Relaxed structures from a DFT study of these cases:
- the reaction Al(NH3)* + NH3(g) → Al(NH3)2* at a top Al atom (originally bonded to 3 F and 3 O) on fluorinated α-Al2O3(0001), with 10.2 F per nm²
- the reaction Al(NH3)2* + 3 F* → Al vacancy + AlF3(NH3)2(g) at a top Al atom (originally bonded to 3 F and 3 O) on fluorinated α-Al2O3(0001), with 10.2 F per nm²
- the reaction Al* + 3 F* → Al vacancy + AlF3(g) at a top Al atom (originally bonded to 3 F and 3 O) on fluorinated α-Al2O3(0001), with 10.2 F per nm²
- the reaction Al* + 3 F* + 2 NH3(g) → Al vacancy + AlF3(NH3)2(g) at a top Al atom (originally bonded to 3 F and 3 O) on fluorinated α-Al2O3(0001), with 10.2 F per nm²
- a top Al atom (originally bonded to 3 F and 3 O) carrying 1 NH3 on fluorinated α-Al2O3(0001), with 10.2 F per nm²
- a top Al atom (originally bonded to 3 F and 3 O) carrying 2 NH3 on fluorinated α-Al2O3(0001), with 10.2 F per nm²

They can include metastable forms and reference structures, such as a clean host or a free molecule. Learned potentials proposed many of the starting structures, and made any amorphous part.

A slab (Al56F28H6N2O70), relaxed in r2SCAN+rVV10 with the first 42 atoms held:
162
Lattice="12.5758 0 0 -6.2879 10.891 0 0 0 30" pbc="T T F"
F 8.126 1.446 6.001
F 3.639 3.002 6.001
F -0.848 4.56 6
F 7.23 6.113 6.001
F 2.74 7.672 6
F -1.755 9.225 6
F 6.331 10.783 6
Al 0.031 0.167 7.603
Al 8.114 1.724 7.604
Al 3.624 3.28 7.603
Al -0.867 4.836 7.604
Al 7.217 6.391 7.604
Al 2.726 7.947 7.604
Al -1.766 9.503 7.603
F 8.436 0.029 8.319
F 3.944 1.584 8.319
F -0.547 3.14 8.318
F 7.538 4.697 8.318
F 3.046 6.253 8.318
F -1.445 7.808 8.318
F 6.639 9.364 8.318
O 11.106 0.622 8.385
O 1.325 1.072 8.357
O 6.614 2.178 8.385
O 9.409 2.628 8.357
O 2.123 3.734 8.385
O 4.918 4.184 8.357
O -2.368 5.29 8.385
O 0.427 5.74 8.357
O 5.716 6.846 8.385
O -4.065 7.295 8.357
O 1.225 8.402 8.385
O 4.02 8.852 8.357
O -3.267 9.957 8.384
O -0.472 10.407 8.357
Al 5.508 1.033 9.221
Al 1.017 2.589 9.221
Al 9.102 4.145 9.221
Al 4.61 5.701 9.221
Al 0.118 7.257 9.221
Al -4.372 8.813 9.221
Al 3.712 10.369 9.221
Al 2.665 0.471 9.544
Al 10.745 2.024 9.544
Al 6.254 3.58 9.544
Al 1.765 5.137 9.54
Al -2.727 6.693 9.543
Al 5.358 8.25 9.542
Al 0.865 9.806 9.542
O 4.287 0.11 10.467
O 6.815 0.524 10.484
O 9.609 0.899 10.47
O -0.202 1.664 10.471
O 2.32 2.083 10.488
O 5.118 2.456 10.464
O 7.88 3.224 10.467
O 10.406 3.635 10.487
O 0.627 4.01 10.467
O 3.388 4.782 10.462
O 5.916 5.199 10.486
O 8.711 5.568 10.47
O -1.101 6.329 10.466
O 1.424 6.746 10.487
O 4.221 7.127 10.468
O 6.985 7.891 10.472
O -3.069 8.305 10.489
O -0.27 8.675 10.462
O 2.496 9.444 10.468
O 5.018 9.861 10.49
O -4.762 10.236 10.469
Al 0.017 0.011 11.296
Al 8.093 1.567 11.302
Al 3.611 3.126 11.294
Al -0.885 4.673 11.287
Al 7.201 6.233 11.297
Al 2.707 7.79 11.292
Al -1.778 9.345 11.297
Al 5.373 1.027 11.832
Al 0.892 2.581 11.822
Al 8.953 4.139 11.825
Al 4.483 5.704 11.812
Al -0.013 7.253 11.815
Al -4.499 8.814 11.821
Al 3.574 10.366 11.82
O 11.152 0.511 12.632
O 3.864 1.705 12.642
O 6.659 2.069 12.62
O 9.179 2.487 12.649
O 2.168 3.624 12.636
O 4.689 4.063 12.629
O -2.329 5.179 12.629
O 0.202 5.591 12.647
O 2.975 6.366 12.649
O 5.763 6.748 12.634
O -1.525 7.915 12.637
O 1.282 8.288 12.615
O -3.216 9.848 12.635
O -0.693 10.253 12.631
O 8.352 0.132 12.654
O 1.108 0.931 12.664
O -0.627 3.247 12.655
O 7.448 4.803 12.669
O 8.289 7.152 12.655
O 3.805 8.711 12.661
O 6.564 9.478 12.659
Al 2.781 0.569 13.6
Al 10.791 2.124 13.563
Al 6.279 3.664 13.617
Al 1.838 5.237 13.561
Al -2.65 6.803 13.563
Al 5.429 8.356 13.58
Al 0.918 9.895 13.581
Al 12.468 0.013 13.885
Al 7.904 1.536 13.898
Al 3.512 3.117 13.891
Al -1.019 4.676 13.877
Al 7.071 6.233 13.887
Al 2.577 7.777 13.883
Al -1.899 9.355 13.902
O 6.837 0.379 14.739
O 2.368 1.985 14.74
O 10.459 3.534 14.737
O 5.969 5.118 14.747
O 1.47 6.635 14.721
O -3.011 8.193 14.73
F -0.316 8.727 14.739
F 9.524 1.023 14.788
O -0.446 1.52 14.767
F 5.057 2.703 14.753
O 7.657 3.066 14.765
F 0.527 4.123 14.838
O 3.151 4.634 14.757
F 8.628 5.676 14.846
O -1.329 6.183 14.755
F 4.136 7.227 14.848
O 6.771 7.755 14.769
O 2.274 9.281 14.762
O 5.067 9.764 14.755
F -4.842 10.358 14.823
O -2.183 10.862 14.768
Al 0.846 2.443 15.471
Al 8.95 3.986 15.474
Al 4.452 5.528 15.498
Al -0.029 7.082 15.515
Al -4.502 8.667 15.5
Al 3.545 10.227 15.476
Al 5.462 0.493 15.957
H 3.228 1.612 16.472
F -0.77 9.994 16.912
H 7.125 2.369 17.033
N 4.038 1.417 17.06
F 0.984 2.57 17.101
F 8.822 4.045 17.112
F 4.449 5.598 17.136
F -0.008 7.119 17.144
F -4.502 8.964 17.11
F 3.363 10.592 17.071
H 7.665 0.84 17.207
N 6.822 1.415 17.222
H 4.232 2.272 17.573
H 3.74 0.72 17.742
H 6.513 1.39 18.19

A slab (Al56F28H6N2O70), relaxed in r2SCAN+rVV10 with the first 42 atoms held:
162
Lattice="12.5758 0 0 -6.2879 10.891 0 0 0 30" pbc="T T F"
F 8.126 1.446 6.001
F 3.639 3.002 6.001
F -0.848 4.56 6
F 7.23 6.113 6.001
F 2.74 7.672 6
F -1.755 9.225 6
F 6.331 10.783 6
Al 0.031 0.167 7.603
Al 8.114 1.724 7.604
Al 3.624 3.28 7.603
Al -0.867 4.836 7.604
Al 7.217 6.391 7.604
Al 2.726 7.947 7.604
Al -1.766 9.503 7.603
F 8.436 0.029 8.319
F 3.944 1.584 8.319
F -0.547 3.14 8.318
F 7.538 4.697 8.318
F 3.046 6.253 8.318
F -1.445 7.808 8.318
F 6.639 9.364 8.318
O 11.106 0.622 8.385
O 1.325 1.072 8.357
O 6.614 2.178 8.385
O 9.409 2.628 8.357
O 2.123 3.734 8.385
O 4.918 4.184 8.357
O -2.368 5.29 8.385
O 0.427 5.74 8.357
O 5.716 6.846 8.385
O -4.065 7.295 8.357
O 1.225 8.402 8.385
O 4.02 8.852 8.357
O -3.267 9.957 8.384
O -0.472 10.407 8.357
Al 5.508 1.033 9.221
Al 1.017 2.589 9.221
Al 9.102 4.145 9.221
Al 4.61 5.701 9.221
Al 0.118 7.257 9.221
Al -4.372 8.813 9.221
Al 3.712 10.369 9.221
Al 2.664 0.472 9.544
Al 10.744 2.024 9.545
Al 6.254 3.58 9.545
Al 1.767 5.136 9.54
Al -2.727 6.692 9.542
Al 5.359 8.251 9.541
Al 0.865 9.808 9.541
O 4.287 0.109 10.463
O 6.816 0.524 10.486
O 9.606 0.898 10.474
O -0.204 1.665 10.469
O 2.321 2.084 10.488
O 5.118 2.456 10.465
O 7.882 3.225 10.469
O 10.406 3.635 10.487
O 0.629 4.011 10.466
O 3.389 4.785 10.459
O 5.919 5.2 10.484
O 8.714 5.568 10.472
O -1.1 6.329 10.467
O 1.423 6.749 10.488
O 4.223 7.129 10.468
O 6.985 7.889 10.472
O -3.067 8.303 10.487
O -0.269 8.675 10.461
O 2.492 9.445 10.471
O 5.017 9.861 10.49
O -4.764 10.233 10.467
Al 0.015 0.012 11.295
Al 8.091 1.57 11.31
Al 3.61 3.129 11.306
Al -0.881 4.67 11.286
Al 7.203 6.231 11.297
Al 2.71 7.79 11.29
Al -1.779 9.346 11.284
Al 5.372 1.031 11.83
Al 0.898 2.577 11.825
Al 8.959 4.136 11.826
Al 4.483 5.705 11.812
Al -0.009 7.251 11.811
Al -4.506 8.813 11.819
Al 3.569 10.368 11.821
O 11.146 0.508 12.634
O 3.865 1.7 12.639
O 6.668 2.066 12.617
O -0.623 3.246 12.649
O 2.178 3.625 12.628
O 4.693 4.069 12.622
O -2.321 5.177 12.631
O 2.97 6.369 12.644
O 5.766 6.748 12.637
O -1.517 7.912 12.642
O 1.27 8.29 12.63
O -3.223 9.847 12.626
O -0.697 10.252 12.628
O 8.347 0.132 12.67
O 1.101 0.919 12.652
O 9.182 2.485 12.654
O 7.453 4.804 12.669
O 0.208 5.594 12.652
O 8.291 7.153 12.657
O 3.797 8.715 12.658
O 6.557 9.47 12.664
Al 2.771 0.577 13.605
Al 10.8 2.122 13.567
Al 6.28 3.669 13.606
Al 1.85 5.222 13.561
Al -2.649 6.793 13.555
Al 5.421 8.351 13.588
Al 0.908 9.905 13.589
Al 12.463 0.012 13.885
Al 7.894 1.531 13.915
Al 3.513 3.102 13.919
Al -1.001 4.662 13.875
Al 7.071 6.233 13.89
Al 2.582 7.783 13.875
Al -1.907 9.36 13.869
O 2.348 1.981 14.71
F 5.102 2.691 14.684
O 10.469 3.532 14.734
O 1.489 6.63 14.729
O -2.994 8.187 14.723
O 6.799 0.38 14.765
F 9.512 1.017 14.81
O -0.438 1.518 14.764
O 7.667 3.071 14.771
F 0.549 4.121 14.817
O 3.168 4.638 14.758
O 5.975 5.117 14.756
F 8.641 5.682 14.834
O -1.323 6.17 14.766
F 4.149 7.24 14.804
O 6.775 7.753 14.782
F -0.34 8.755 14.783
O 2.261 9.28 14.772
O 5.06 9.762 14.759
F -4.856 10.345 14.832
O -2.199 10.841 14.763
Al 0.868 2.42 15.508
Al 8.965 3.992 15.47
Al 4.459 5.535 15.509
Al -0.016 7.077 15.459
Al -4.49 8.668 15.476
Al 3.54 10.223 15.485
Al 5.352 0.654 15.937
F 4.272 1.646 16.806
H 7.097 2.36 16.797
F 0.785 2.648 17.124
F 8.863 4.097 17.105
F 4.428 5.836 17.117
F -0.032 7.419 17.074
F -4.291 8.948 17.087
H -2.129 9.672 17.141
F 3.353 10.547 17.089
N 6.795 1.473 17.198
H -0.57 9.223 17.319
N -1.181 10.038 17.256
H 7.645 0.936 17.366
H 6.389 1.714 18.097
H -1.195 10.468 18.177

A slab (Al56F28H6N2O70), relaxed in r2SCAN+rVV10 with the first 42 atoms held:
162
Lattice="12.5758 0 0 -6.2879 10.891 0 0 0 30" pbc="T T F"
F 8.126 1.446 6.001
F 3.639 3.002 6.001
F -0.848 4.56 6
F 7.23 6.113 6.001
F 2.74 7.672 6
F -1.755 9.225 6
F 6.331 10.783 6
Al 0.031 0.167 7.603
Al 8.114 1.724 7.604
Al 3.624 3.28 7.603
Al -0.867 4.836 7.604
Al 7.217 6.391 7.604
Al 2.726 7.947 7.604
Al -1.766 9.503 7.603
F 8.436 0.029 8.319
F 3.944 1.584 8.319
F -0.547 3.14 8.318
F 7.538 4.697 8.318
F 3.046 6.253 8.318
F -1.445 7.808 8.318
F 6.639 9.364 8.318
O 11.106 0.622 8.385
O 1.325 1.072 8.357
O 6.614 2.178 8.385
O 9.409 2.628 8.357
O 2.123 3.734 8.385
O 4.918 4.184 8.357
O -2.368 5.29 8.385
O 0.427 5.74 8.357
O 5.716 6.846 8.385
O -4.065 7.295 8.357
O 1.225 8.402 8.385
O 4.02 8.852 8.357
O -3.267 9.957 8.384
O -0.472 10.407 8.357
Al 5.508 1.033 9.221
Al 1.017 2.589 9.221
Al 9.102 4.145 9.221
Al 4.61 5.701 9.221
Al 0.118 7.257 9.221
Al -4.372 8.813 9.221
Al 3.712 10.369 9.221
Al 2.664 0.472 9.544
Al 10.744 2.024 9.545
Al 6.254 3.58 9.545
Al 1.767 5.136 9.54
Al -2.727 6.692 9.541
Al 5.359 8.251 9.541
Al 0.865 9.808 9.541
O 4.287 0.109 10.463
O 6.816 0.524 10.486
O 9.606 0.898 10.474
O -0.204 1.665 10.469
O 2.321 2.083 10.488
O 5.118 2.456 10.465
O 7.882 3.225 10.468
O 10.406 3.635 10.487
O 0.629 4.011 10.466
O 3.389 4.785 10.459
O 5.919 5.2 10.484
O 8.714 5.568 10.472
O -1.1 6.329 10.467
O 1.423 6.749 10.489
O 4.223 7.129 10.468
O 6.985 7.889 10.472
O -3.067 8.303 10.487
O -0.269 8.675 10.461
O 2.492 9.444 10.471
O 5.017 9.861 10.49
O -4.764 10.233 10.467
Al 0.015 0.012 11.295
Al 8.091 1.57 11.309
Al 3.61 3.129 11.305
Al -0.881 4.67 11.286
Al 7.203 6.231 11.297
Al 2.71 7.79 11.291
Al -1.779 9.346 11.284
Al 5.371 1.031 11.83
Al 0.898 2.577 11.825
Al 8.959 4.136 11.825
Al 4.482 5.705 11.813
Al -0.008 7.251 11.811
Al -4.506 8.813 11.819
Al 3.569 10.368 11.821
O 11.146 0.508 12.634
O 3.864 1.7 12.639
O 6.668 2.065 12.617
O -0.623 3.246 12.649
O 2.178 3.625 12.628
O 4.692 4.069 12.621
O -2.321 5.177 12.631
O 2.971 6.369 12.645
O 5.766 6.748 12.636
O -1.517 7.911 12.642
O 1.271 8.29 12.631
O -3.223 9.847 12.626
O -0.697 10.252 12.628
O 8.347 0.131 12.67
O 1.101 0.919 12.653
O 9.182 2.485 12.654
O 7.453 4.804 12.668
O 0.208 5.594 12.652
O 8.291 7.153 12.657
O 3.797 8.715 12.659
O 6.558 9.471 12.664
Al 2.771 0.577 13.605
Al 10.8 2.122 13.566
Al 6.28 3.669 13.605
Al 1.85 5.222 13.562
Al -2.649 6.793 13.555
Al 5.421 8.351 13.587
Al 0.908 9.905 13.59
Al 12.463 0.013 13.885
Al 7.894 1.531 13.915
Al 3.513 3.102 13.919
Al -1.001 4.662 13.875
Al 7.071 6.233 13.889
Al 2.583 7.782 13.877
Al -1.908 9.36 13.869
O 2.348 1.981 14.71
F 5.102 2.691 14.683
O 10.468 3.532 14.734
O 1.489 6.63 14.73
O -2.994 8.187 14.723
O 6.799 0.38 14.765
F 9.511 1.017 14.81
O -0.438 1.519 14.764
O 7.667 3.07 14.77
F 0.55 4.122 14.815
O 3.169 4.637 14.759
O 5.977 5.116 14.753
F 8.641 5.682 14.833
O -1.323 6.169 14.767
F 4.148 7.238 14.81
O 6.775 7.753 14.781
F -0.34 8.755 14.784
O 2.261 9.28 14.773
O 5.06 9.763 14.758
F -4.856 10.345 14.833
O -2.2 10.841 14.763
Al 0.868 2.421 15.508
Al 8.964 3.993 15.469
Al 4.462 5.53 15.511
Al -0.017 7.077 15.459
Al -4.491 8.668 15.476
Al 3.54 10.224 15.484
Al 5.352 0.655 15.937
F 4.27 1.646 16.806
H 7.094 2.363 16.798
F 0.781 2.654 17.122
F 8.856 4.1 17.104
F 4.448 5.808 17.123
F -0.036 7.42 17.074
F -4.296 8.942 17.088
H -2.128 9.67 17.139
F 3.353 10.55 17.088
N 6.793 1.476 17.197
H -0.569 9.226 17.322
N -1.182 10.039 17.256
H 7.644 0.94 17.366
H 6.386 1.717 18.096
H -1.2 10.471 18.176

A slab (Al56F28H6N2O70), relaxed in r2SCAN+rVV10 with the first 42 atoms held:
162
Lattice="12.5758 0 0 -6.2879 10.891 0 0 0 30" pbc="T T F"
F 8.126 1.446 6.001
F 3.639 3.002 6.001
F -0.848 4.56 6
F 7.23 6.113 6.001
F 2.74 7.672 6
F -1.755 9.225 6
F 6.331 10.783 6
Al 0.031 0.167 7.603
Al 8.114 1.724 7.604
Al 3.624 3.28 7.603
Al -0.867 4.836 7.604
Al 7.217 6.391 7.604
Al 2.726 7.947 7.604
Al -1.766 9.503 7.603
F 8.436 0.029 8.319
F 3.944 1.584 8.319
F -0.547 3.14 8.318
F 7.538 4.697 8.318
F 3.046 6.253 8.318
F -1.445 7.808 8.318
F 6.639 9.364 8.318
O 11.106 0.622 8.385
O 1.325 1.072 8.357
O 6.614 2.178 8.385
O 9.409 2.628 8.357
O 2.123 3.734 8.385
O 4.918 4.184 8.357
O -2.368 5.29 8.385
O 0.427 5.74 8.357
O 5.716 6.846 8.385
O -4.065 7.295 8.357
O 1.225 8.402 8.385
O 4.02 8.852 8.357
O -3.267 9.957 8.384
O -0.472 10.407 8.357
Al 5.508 1.033 9.221
Al 1.017 2.589 9.221
Al 9.102 4.145 9.221
Al 4.61 5.701 9.221
Al 0.118 7.257 9.221
Al -4.372 8.813 9.221
Al 3.712 10.369 9.221
Al 2.665 0.472 9.542
Al 10.743 2.024 9.544
Al 6.256 3.58 9.545
Al 1.765 5.136 9.54
Al -2.729 6.692 9.543
Al 5.359 8.25 9.541
Al 0.866 9.808 9.542
O 4.288 0.109 10.465
O 6.815 0.524 10.487
O 9.608 0.897 10.47
O -0.202 1.664 10.471
O 2.32 2.084 10.487
O 5.118 2.456 10.463
O 7.88 3.223 10.468
O 10.407 3.634 10.484
O 0.626 4.011 10.467
O 3.386 4.783 10.46
O 5.915 5.201 10.484
O 8.711 5.568 10.469
O -1.101 6.329 10.468
O 1.422 6.747 10.489
O 4.221 7.128 10.468
O 6.986 7.891 10.471
O -3.067 8.306 10.49
O -0.269 8.674 10.462
O 2.493 9.443 10.469
O 5.018 9.86 10.49
O -4.76 10.235 10.47
Al 0.017 0.01 11.293
Al 8.094 1.567 11.315
Al 3.613 3.127 11.292
Al -0.889 4.67 11.287
Al 7.201 6.231 11.299
Al 2.709 7.791 11.291
Al -1.776 9.346 11.29
Al 5.376 1.031 11.832
Al 0.891 2.578 11.821
Al 8.947 4.135 11.829
Al 4.484 5.705 11.813
Al -0.013 7.25 11.814
Al -4.5 8.814 11.82
Al 3.574 10.369 11.818
O 11.152 0.51 12.631
O 3.861 1.698 12.635
O 6.662 2.066 12.624
O 9.184 2.481 12.644
O 2.165 3.623 12.634
O 4.685 4.065 12.623
O -2.327 5.175 12.624
O 2.969 6.368 12.646
O 5.763 6.753 12.636
O -1.521 7.91 12.649
O 1.272 8.289 12.629
O -3.216 9.849 12.641
O -0.694 10.249 12.628
O 8.359 0.135 12.66
O 1.109 0.929 12.662
O -0.626 3.243 12.655
O 7.439 4.81 12.658
O 0.202 5.591 12.654
O 8.289 7.158 12.655
O 3.798 8.714 12.659
O 6.563 9.475 12.66
Al 2.784 0.571 13.604
Al 10.786 2.12 13.566
Al 6.281 3.665 13.629
Al 1.841 5.232 13.555
Al -2.662 6.79 13.564
Al 5.426 8.353 13.583
Al 0.924 9.912 13.572
Al 12.467 0.013 13.878
Al 7.898 1.544 13.931
Al 3.507 3.12 13.886
Al -1.027 4.655 13.875
Al 7.07 6.23 13.891
Al 2.58 7.78 13.88
Al -1.894 9.355 13.885
O 6.829 0.371 14.737
O 2.377 1.979 14.738
F 5.039 2.686 14.711
O 7.677 3.098 14.739
O 10.452 3.522 14.736
O 1.477 6.629 14.731
O -2.996 8.192 14.734
O 5.071 9.763 14.748
F 9.523 1.008 14.817
O -0.441 1.516 14.768
F 0.528 4.118 14.842
O 3.152 4.637 14.756
O 5.961 5.121 14.75
F 8.636 5.687 14.808
O -1.337 6.162 14.759
F 4.143 7.238 14.815
O 6.778 7.756 14.781
F -0.34 8.742 14.796
O 2.263 9.277 14.774
F -4.836 10.359 14.815
O -2.161 10.846 14.786
Al 0.857 2.434 15.468
Al 8.949 3.985 15.509
Al 4.449 5.531 15.509
Al -0.035 7.061 15.462
Al -4.492 8.673 15.484
Al 3.552 10.215 15.482
Al 5.428 0.651 15.939
H 3.174 1.626 16.817
F 6.209 1.877 16.827
H 0.81 9.96 16.968
F 0.995 2.558 17.1
F 8.998 4.284 17.115
F 4.38 5.782 17.124
F -0.087 7.344 17.086
F -4.362 9.058 17.081
F 3.395 10.411 17.104
N 3.826 0.956 17.22
N -0.156 10.159 17.227
H 3.263 0.13 17.42
H -0.576 9.25 17.413
H 4.126 1.36 18.102
H -0.086 10.653 18.113

A slab (Al56F28H6N2O70), relaxed in r2SCAN+rVV10 with the first 42 atoms held:
162
Lattice="12.5758 0 0 -6.2879 10.891 0 0 0 30" pbc="T T F"
F 8.126 1.446 6.001
F 3.639 3.002 6.001
F -0.848 4.56 6
F 7.23 6.113 6.001
F 2.74 7.672 6
F -1.755 9.225 6
F 6.331 10.783 6
Al 0.031 0.167 7.603
Al 8.114 1.724 7.604
Al 3.624 3.28 7.603
Al -0.867 4.836 7.604
Al 7.217 6.391 7.604
Al 2.726 7.947 7.604
Al -1.766 9.503 7.603
F 8.436 0.029 8.319
F 3.944 1.584 8.319
F -0.547 3.14 8.318
F 7.538 4.697 8.318
F 3.046 6.253 8.318
F -1.445 7.808 8.318
F 6.639 9.364 8.318
O 11.106 0.622 8.385
O 1.325 1.072 8.357
O 6.614 2.178 8.385
O 9.409 2.628 8.357
O 2.123 3.734 8.385
O 4.918 4.184 8.357
O -2.368 5.29 8.385
O 0.427 5.74 8.357
O 5.716 6.846 8.385
O -4.065 7.295 8.357
O 1.225 8.402 8.385
O 4.02 8.852 8.357
O -3.267 9.957 8.384
O -0.472 10.407 8.357
Al 5.508 1.033 9.221
Al 1.017 2.589 9.221
Al 9.102 4.145 9.221
Al 4.61 5.701 9.221
Al 0.118 7.257 9.221
Al -4.372 8.813 9.221
Al 3.712 10.369 9.221
Al 2.667 0.478 9.544
Al 10.749 2.026 9.541
Al 6.249 3.579 9.549
Al 1.769 5.132 9.546
Al -2.733 6.693 9.537
Al 5.359 8.25 9.539
Al 0.871 9.811 9.535
O 4.298 0.109 10.463
O 6.815 0.523 10.484
O 9.619 0.908 10.471
O -0.205 1.675 10.47
O 2.322 2.087 10.491
O 5.123 2.453 10.478
O 7.879 3.226 10.468
O 10.406 3.644 10.483
O 0.624 4.011 10.483
O 3.381 4.774 10.471
O 5.915 5.195 10.481
O 8.71 5.57 10.476
O -1.108 6.329 10.47
O 1.42 6.747 10.484
O 4.221 7.123 10.461
O 6.988 7.89 10.464
O -3.063 8.3 10.482
O -0.268 8.68 10.462
O 2.5 9.443 10.457
O 5.021 9.868 10.489
O -4.755 10.239 10.466
Al 0.027 0.02 11.302
Al 8.092 1.569 11.302
Al 3.605 3.114 11.336
Al -0.893 4.668 11.274
Al 7.185 6.233 11.3
Al 2.717 7.786 11.283
Al -1.781 9.352 11.269
Al 5.386 1.049 11.847
Al 8.934 4.159 11.819
Al 4.473 5.688 11.822
Al -0.002 7.243 11.796
Al -4.499 8.809 11.811
Al 3.608 10.369 11.805
Al 0.869 2.598 11.854
O 8.376 0.143 12.598
O 11.201 0.514 12.635
O 9.201 2.542 12.644
O 4.684 4.055 12.63
O 0.2 5.589 12.632
O 5.759 6.748 12.617
O 8.294 7.15 12.643
O -1.5 7.914 12.639
O 1.279 8.284 12.6
O 3.805 8.709 12.638
O 6.577 9.482 12.629
O -3.184 9.846 12.596
O 1.089 0.959 12.654
O 3.865 1.668 12.652
O 6.699 2.046 12.655
O -0.668 3.226 12.712
O 2.159 3.594 12.687
O 7.438 4.808 12.678
O -2.348 5.168 12.674
O 2.963 6.357 12.651
O -0.672 10.271 12.679
Al 0.981 9.898 13.484
Al 2.692 0.532 13.551
Al 10.734 2.035 13.593
Al 6.262 3.65 13.646
Al 1.844 5.204 13.607
Al -2.674 6.822 13.565
Al 5.441 8.37 13.567
Al -0.982 4.72 13.837
Al 8.064 1.585 13.914
Al 7.053 6.245 13.888
Al 2.604 7.782 13.873
Al -1.876 9.325 13.851
Al 6.226 10.889 13.92
Al 3.515 3.069 13.977
F 6.971 0.38 14.668
O 9.599 1.112 14.741
F 5.094 2.733 14.73
O -1.34 6.223 14.745
O 1.474 6.663 14.712
O 6.776 7.78 14.726
O -3.012 8.234 14.695
O 2.25 9.308 14.712
O 5.059 9.767 14.71
F -2.213 10.783 14.717
O 2.537 1.858 14.809
O 7.67 3.093 14.776
O 3.156 4.635 14.779
O 5.973 5.137 14.766
F 4.134 7.237 14.823
F -0.35 8.836 14.838
O -4.804 10.485 14.847
F 0.423 4.245 14.866
F 8.642 5.673 14.865
O -0.305 1.546 14.989
O -1.997 3.562 14.952
Al 3.526 10.347 15.345
Al -0.028 7.155 15.414
Al 8.91 4.008 15.503
Al 4.452 5.538 15.515
Al -4.531 8.771 15.455
Al 1.356 1.195 15.894
Al -0.661 3.002 16.149
F 0.991 2.765 16.764
F 3.502 10.437 17.017
F 4.393 5.75 17.139
F -0.036 7.18 17.071
F -4.411 8.588 17.085
F 9.017 4.116 17.156
F 1.127 0.399 17.348
H 10.499 1.076 17.265
H -0.381 5.436 17.271
N -0.809 4.524 17.454
N 11.098 1.863 17.557
H -1.784 4.726 17.683
H -0.696 1.397 18.029
H 10.558 2.356 18.262
H -0.359 4.212 18.312
